Relaxed surfaces of AlVO3 (R-3)

Miller indices refer to the conventional cell with roughly a = 4.9 Å, c = 13.5 Å. A slab's termination, or an adsorbate's site, needn't be the most stable one. Unless it was free, the lattice is the bulk crystal's, which may come from another functional.

A (01-12) slab with H2O added as an adsorbate (12 Al, 2 H, 37 O and 12 V atoms), relaxed in r2SCAN+U with the first 20 atoms held:
63
Lattice="7.1955 0 0 -0.5573 7.1836 0 0 0 24.135" pbc="T T F"
O 1.858 2.505 6.142
O 5.176 6.097 6.138
O 4.319 1.412 6.216
O 0.444 5.004 6.213
V 6.097 0.711 6.507
V 2.221 4.305 6.506
Al 2.664 0.912 6.667
Al 5.983 4.506 6.664
O 0.836 0.438 7.123
O 6.352 2.748 7.081
O 4.155 4.03 7.123
O 2.476 6.34 7.084
V 0.907 2.404 7.894
Al 4.554 2.38 7.893
Al 0.677 5.971 7.895
V 4.229 5.994 7.895
O 2.843 1.733 8.329
O 6.162 5.326 8.324
O 5.403 0.695 8.391
O 1.526 4.286 8.39
O 5.101 2.886 9.621
O 1.23 6.485 9.612
O 0.444 1.832 9.768
O 3.761 5.423 9.761
V 2.334 1.123 10.131
Al 5.934 1.16 10.087
Al 2.056 4.747 10.086
V 5.663 4.714 10.12
O 4.132 0.788 10.836
O 2.453 3.082 10.808
O 0.261 4.385 10.841
O 5.78 6.677 10.799
V 4.245 2.739 11.524
V 0.379 6.349 11.508
Al 3.978 6.31 11.536
Al 0.657 2.715 11.553
O 6.15 2.043 11.865
O 2.271 5.637 11.866
O 1.492 0.978 12.031
O 4.807 4.574 11.983
O 1.193 3.168 13.25
O 4.529 6.767 13.234
O 3.768 2.151 13.343
O -0.153 5.725 13.32
V 5.664 1.48 13.738
V 1.796 5.054 13.729
Al 5.337 5.051 13.693
Al 2.065 1.516 13.758
O 5.784 3.425 14.465
O 3.551 4.718 14.459
O 1.87 7.028 14.496
O 0.22 1.107 14.582
Al 0.026 6.534 14.966
Al 3.975 3.001 15.148
V 0.493 3.148 15.128
V 3.769 6.76 15.073
O 2.273 2.463 15.444
O 4.735 1.324 15.512
O 0.857 4.959 15.508
O 5.559 5.97 15.472
H 5.067 4.757 16.399
O 4.609 3.913 16.771
H 3.935 4.183 17.403

A (01-12) slab with H2O added as an adsorbate (12 Al, 2 H, 37 O and 12 V atoms), relaxed in r2SCAN+U with the first 20 atoms held:
63
Lattice="7.1955 0 0 -0.5573 7.1836 0 0 0 24.135" pbc="T T F"
O 1.858 2.505 6.142
O 5.176 6.097 6.138
O 4.319 1.412 6.216
O 0.444 5.004 6.213
V 6.097 0.711 6.507
V 2.221 4.305 6.506
Al 2.664 0.912 6.667
Al 5.983 4.506 6.664
O 0.836 0.438 7.123
O 6.352 2.748 7.081
O 4.155 4.03 7.123
O 2.476 6.34 7.084
V 0.907 2.404 7.894
Al 4.554 2.38 7.893
Al 0.677 5.971 7.895
V 4.229 5.994 7.895
O 2.843 1.733 8.329
O 6.162 5.326 8.324
O 5.403 0.695 8.391
O 1.526 4.286 8.39
O 5.106 2.892 9.614
O 1.229 6.482 9.615
O 0.442 1.832 9.766
O 3.764 5.423 9.765
V 2.337 1.125 10.129
Al 5.933 1.158 10.086
Al 2.061 4.748 10.083
V 5.653 4.717 10.128
O 4.134 0.792 10.833
O 2.456 3.085 10.805
O 0.258 4.384 10.832
O 5.779 6.677 10.801
Al 0.65 2.718 11.546
V 4.255 2.75 11.507
V 0.377 6.339 11.503
Al 3.984 6.318 11.558
O 6.144 2.045 11.871
O 2.276 5.637 11.862
O 1.479 0.982 12.014
O 4.803 4.574 12.019
O 1.185 3.182 13.244
O 4.513 6.772 13.247
O 3.737 2.139 13.312
O -0.124 5.704 13.314
Al 2.035 1.488 13.734
V 1.808 5.059 13.713
Al 5.338 5.09 13.746
V 5.665 1.457 13.751
O 0.234 1.127 14.549
O 5.749 3.434 14.516
O 3.546 4.702 14.546
O 1.865 7.019 14.477
Al 0.037 6.55 14.946
Al 3.918 2.949 14.978
V 0.474 3.155 15.118
V 3.785 6.716 15.193
O 2.252 2.458 15.43
O 5.596 6.036 15.417
O 4.72 1.368 15.501
O 0.884 4.972 15.545
H 2.068 5.603 16.661
O 2.848 6.109 17.023
H 2.495 6.836 17.545

A (01-12) slab with H2O added as an adsorbate (12 Al, 2 H, 37 O and 12 V atoms), relaxed in r2SCAN+U with the first 20 atoms held:
63
Lattice="7.1955 0 0 -0.5573 7.1836 0 0 0 24.135" pbc="T T F"
O 1.858 2.505 6.142
O 5.176 6.097 6.138
O 4.319 1.412 6.216
O 0.444 5.004 6.213
V 6.097 0.711 6.507
V 2.221 4.305 6.506
Al 2.664 0.912 6.667
Al 5.983 4.506 6.664
O 0.836 0.438 7.123
O 6.352 2.748 7.081
O 4.155 4.03 7.123
O 2.476 6.34 7.084
V 0.907 2.404 7.894
Al 4.554 2.38 7.893
Al 0.677 5.971 7.895
V 4.229 5.994 7.895
O 2.843 1.733 8.329
O 6.162 5.326 8.324
O 5.403 0.695 8.391
O 1.526 4.286 8.39
O 5.101 2.899 9.614
O 1.22 6.472 9.627
O 0.439 1.829 9.762
O 3.756 5.423 9.769
V 2.346 1.126 10.118
Al 5.929 1.158 10.087
Al 2.054 4.747 10.089
V 5.643 4.713 10.139
O 2.46 3.087 10.813
O 0.253 4.365 10.818
O 5.757 6.672 10.802
O 4.133 0.8 10.851
Al 0.662 2.723 11.546
V 4.255 2.764 11.518
V 0.357 6.313 11.506
Al 3.966 6.303 11.553
O 6.148 2.048 11.881
O 2.27 5.639 11.872
O 1.473 0.989 11.964
O 4.799 4.57 12.049
O 4.514 6.771 13.247
O 3.705 2.133 13.34
O 1.218 3.163 13.276
O -0.092 5.714 13.27
Al 2.005 1.419 13.647
V 5.699 1.447 13.734
Al 5.423 5.149 13.745
V 1.755 5.099 13.761
O 0.267 1.141 14.498
O 5.754 3.451 14.479
O 1.911 7.034 14.483
O 3.525 4.703 14.601
Al 3.964 2.973 14.941
V 0.396 3.161 15.091
V 3.813 6.739 15.132
O 5.604 6.058 15.411
Al 0.126 6.666 15.392
O 4.744 1.381 15.494
O 0.831 4.915 15.52
O 2.29 2.439 15.57
H 2.169 1.707 16.227
O 1.191 0.344 16.871
H 0.619 7.088 17.72

A (01-12) slab with NH3 added as an adsorbate (12 Al, 3 H, 1 N, 36 O and 12 V atoms), relaxed in r2SCAN+U with the first 20 atoms held:
64
Lattice="7.1955 0 0 -0.5573 7.1836 0 0 0 24.135" pbc="T T F"
O 1.858 2.505 6.142
O 5.176 6.097 6.138
O 4.319 1.412 6.216
O 0.444 5.004 6.213
V 6.097 0.711 6.507
V 2.221 4.305 6.506
Al 2.664 0.912 6.667
Al 5.983 4.506 6.664
O 0.836 0.438 7.123
O 6.352 2.748 7.081
O 4.155 4.03 7.123
O 2.476 6.34 7.084
V 0.907 2.404 7.894
Al 4.554 2.38 7.893
Al 0.677 5.971 7.895
V 4.229 5.994 7.895
O 2.843 1.733 8.329
O 6.162 5.326 8.324
O 5.403 0.695 8.391
O 1.526 4.286 8.39
O 5.108 2.892 9.614
O 1.23 6.483 9.615
O 0.444 1.833 9.767
O 3.762 5.424 9.766
V 2.336 1.127 10.13
Al 5.938 1.157 10.084
Al 2.057 4.749 10.085
V 5.655 4.716 10.128
O 4.136 0.793 10.834
O 2.462 3.086 10.8
O 0.258 4.384 10.831
O 5.775 6.676 10.802
V 4.255 2.748 11.504
V 0.378 6.342 11.504
Al 3.973 6.311 11.546
Al 0.663 2.727 11.557
O 6.151 2.045 11.871
O 2.27 5.64 11.869
O 1.483 0.984 12.017
O 4.8 4.572 12.017
O 1.197 3.184 13.243
O 4.512 6.774 13.241
O 3.749 2.123 13.315
O -0.139 5.727 13.308
Al 2.018 1.508 13.743
V 5.684 1.472 13.734
V 1.796 5.052 13.743
Al 5.353 5.079 13.736
O 5.743 3.432 14.502
O 3.558 4.72 14.548
O 1.874 7.034 14.502
O 0.234 1.119 14.555
Al 3.918 2.959 14.951
Al 0.044 6.546 14.958
V 3.794 6.752 15.106
V 0.474 3.15 15.198
O 2.277 2.457 15.435
O 5.579 6.056 15.433
O 4.737 1.369 15.53
O 0.859 4.981 15.502
H 6.077 2.088 16.941
N 6.87 2.702 17.149
H 6.535 3.525 17.636
H 0.326 2.217 17.755

A (01-12) slab with NH3 added as an adsorbate (12 Al, 3 H, 1 N, 36 O and 12 V atoms), relaxed in r2SCAN+U with the first 20 atoms held:
64
Lattice="7.1955 0 0 -0.5573 7.1836 0 0 0 24.135" pbc="T T F"
O 1.858 2.505 6.142
O 5.176 6.097 6.138
O 4.319 1.412 6.216
O 0.444 5.004 6.213
V 6.097 0.711 6.507
V 2.221 4.305 6.506
Al 2.664 0.912 6.667
Al 5.983 4.506 6.664
O 0.836 0.438 7.123
O 6.352 2.748 7.081
O 4.155 4.03 7.123
O 2.476 6.34 7.084
V 0.907 2.404 7.894
Al 4.554 2.38 7.893
Al 0.677 5.971 7.895
V 4.229 5.994 7.895
O 2.843 1.733 8.329
O 6.162 5.326 8.324
O 5.403 0.695 8.391
O 1.526 4.286 8.39
O 5.108 2.894 9.611
O 1.225 6.478 9.621
O 0.443 1.831 9.763
O 3.762 5.423 9.767
V 2.341 1.122 10.123
Al 5.935 1.155 10.086
V 5.656 4.715 10.129
Al 2.055 4.753 10.087
O 4.137 0.793 10.835
O 2.459 3.086 10.8
O 0.256 4.382 10.837
O 5.776 6.673 10.805
Al 0.659 2.718 11.538
V 4.255 2.754 11.504
V 0.372 6.335 11.527
Al 3.975 6.307 11.546
O 6.148 2.044 11.865
O 2.273 5.637 11.868
O 1.488 0.982 11.997
O 4.812 4.57 12.023
O 1.201 3.181 13.231
O 4.514 6.768 13.236
O 3.732 2.127 13.314
O -0.116 5.747 13.353
Al 2.019 1.466 13.718
V 5.675 1.468 13.727
V 1.777 5.075 13.74
Al 5.374 5.101 13.748
O 0.228 1.131 14.487
O 5.744 3.436 14.496
O 1.896 7.019 14.49
O 3.536 4.709 14.553
Al 3.907 2.954 14.952
V 0.468 3.167 15.08
Al 0.068 6.585 15.142
V 3.81 6.751 15.103
O 2.253 2.424 15.443
O 5.563 6.036 15.432
O 4.731 1.369 15.516
O 0.86 4.919 15.532
H 1.652 1.024 16.718
N 1.051 0.216 16.938
H 0.21 0.541 17.403
H 0.976 6.762 17.56

A (01-12) slab with NH3 added as an adsorbate (12 Al, 3 H, 1 N, 36 O and 12 V atoms), relaxed in r2SCAN+U with the first 20 atoms held:
64
Lattice="7.1955 0 0 -0.5573 7.1836 0 0 0 24.135" pbc="T T F"
O 1.858 2.505 6.142
O 5.176 6.097 6.138
O 4.319 1.412 6.216
O 0.444 5.004 6.213
V 6.097 0.711 6.507
V 2.221 4.305 6.506
Al 2.664 0.912 6.667
Al 5.983 4.506 6.664
O 0.836 0.438 7.123
O 6.352 2.748 7.081
O 4.155 4.03 7.123
O 2.476 6.34 7.084
V 0.907 2.404 7.894
Al 4.554 2.38 7.893
Al 0.677 5.971 7.895
V 4.229 5.994 7.895
O 2.843 1.733 8.329
O 6.162 5.326 8.324
O 5.403 0.695 8.391
O 1.526 4.286 8.39
O 5.108 2.892 9.613
O 1.229 6.483 9.615
O 0.444 1.832 9.766
O 3.761 5.424 9.766
V 2.335 1.127 10.13
Al 5.937 1.157 10.084
Al 2.057 4.75 10.085
V 5.655 4.716 10.128
O 4.135 0.793 10.834
O 2.46 3.087 10.801
O 0.257 4.383 10.832
O 5.775 6.676 10.802
V 4.255 2.748 11.503
V 0.377 6.342 11.505
Al 3.972 6.311 11.546
Al 0.662 2.726 11.557
O 6.15 2.045 11.869
O 2.269 5.638 11.869
O 1.482 0.985 12.017
O 4.8 4.571 12.016
O 1.196 3.182 13.245
O 4.511 6.771 13.242
O 3.748 2.123 13.313
O -0.141 5.728 13.308
Al 2.018 1.508 13.745
V 5.682 1.473 13.731
V 1.795 5.051 13.743
Al 5.35 5.077 13.737
O 5.74 3.433 14.501
O 3.554 4.72 14.548
O 1.873 7.033 14.502
O 0.229 1.119 14.558
Al 3.915 2.959 14.95
Al 0.042 6.546 14.961
V 3.793 6.754 15.108
V 0.47 3.148 15.199
O 2.277 2.456 15.433
O 5.577 6.053 15.436
O 4.738 1.369 15.528
O 0.857 4.979 15.501
H 6.064 2.098 16.956
N 6.827 2.754 17.144
H 6.44 3.607 17.531
H 0.267 2.352 17.822

A (01-12) slab (12 Al, 36 O and 12 V atoms), relaxed in r2SCAN+U with the first 20 atoms held:
60
Lattice="7.1955 0 0 -0.5573 7.1836 0 0 0 24.135" pbc="T T F"
O 1.858 2.505 6.142
O 5.176 6.097 6.138
O 4.319 1.412 6.216
O 0.444 5.004 6.213
V 6.097 0.711 6.507
V 2.221 4.305 6.506
Al 2.664 0.912 6.667
Al 5.983 4.506 6.664
O 0.836 0.438 7.123
O 6.352 2.748 7.081
O 4.155 4.03 7.123
O 2.476 6.34 7.084
V 0.907 2.404 7.894
Al 4.554 2.38 7.893
Al 0.677 5.971 7.895
V 4.229 5.994 7.895
O 2.843 1.733 8.329
O 6.162 5.326 8.324
O 5.403 0.695 8.391
O 1.526 4.286 8.39
O 5.106 2.893 9.613
O 1.228 6.482 9.617
O 0.443 1.831 9.766
O 3.761 5.423 9.766
V 2.337 1.126 10.13
Al 5.934 1.158 10.086
Al 2.057 4.749 10.085
V 5.654 4.717 10.129
O 4.133 0.792 10.832
O 2.456 3.086 10.803
O 0.256 4.383 10.831
O 5.774 6.677 10.802
Al 0.655 2.72 11.549
V 4.253 2.751 11.505
V 0.375 6.341 11.505
Al 3.974 6.312 11.55
O 6.147 2.045 11.867
O 2.27 5.637 11.867
O 1.484 0.985 12.016
O 4.803 4.574 12.019
O 1.185 3.182 13.243
O 4.504 6.773 13.244
O 3.744 2.141 13.31
O -0.132 5.734 13.307
Al 2.033 1.496 13.741
V 5.678 1.475 13.74
V 1.804 5.066 13.739
Al 5.35 5.086 13.742
O 0.235 1.126 14.549
O 5.751 3.437 14.512
O 1.875 7.029 14.51
O 3.555 4.717 14.551
Al 3.923 2.961 14.971
Al 0.047 6.554 14.967
V 0.491 3.164 15.129
V 3.81 6.755 15.129
O 2.267 2.462 15.421
O 5.587 6.054 15.42
O 4.73 1.369 15.496
O 0.854 4.962 15.494
